Relaxed surfaces of Ni5GaCu6 (P63)

Miller indices refer to the conventional cell with roughly a = 4.3 Å, c = 16.5 Å. A slab's termination, or an adsorbate's site, needn't be the most stable one. Unless it was free, the lattice is the bulk crystal's, which may come from another functional.

A (0001) slab (12 Cu, 2 Ga and 10 Ni atoms, net moment 3.4 μB), relaxed in r2SCAN with the first 12 atoms held:
24
Lattice="4.327 0 0 -2.1635 3.7473 0 0 0 28.5339" pbc="T T F"
Cu 2.883 0.002 11.143
Cu 0.724 1.25 11.143
Cu 2.884 2.496 11.143
Cu -0.712 1.248 13.229
Cu 1.439 2.506 13.229
Cu -0.726 3.74 13.229
Ni 0 0 15.308
Ga 2.164 1.249 15.348
Ni 0 2.498 15.305
Ni 0.71 1.248 17.335
Ni -1.438 2.509 17.335
Ni 0.728 3.738 17.335
Ga 0 2.498 6.939
Ni 0 0 7.156
Ni 2.164 1.249 7.156
Ni -0.71 1.262 9.093
Ni 1.425 2.501 9.093
Ni -0.715 3.731 9.093
Cu 1.444 0.002 19.374
Cu 3.603 1.25 19.374
Cu 1.443 2.496 19.374
Cu 2.884 0.001 21.443
Cu 0.722 1.249 21.443
Cu 2.884 2.498 21.443
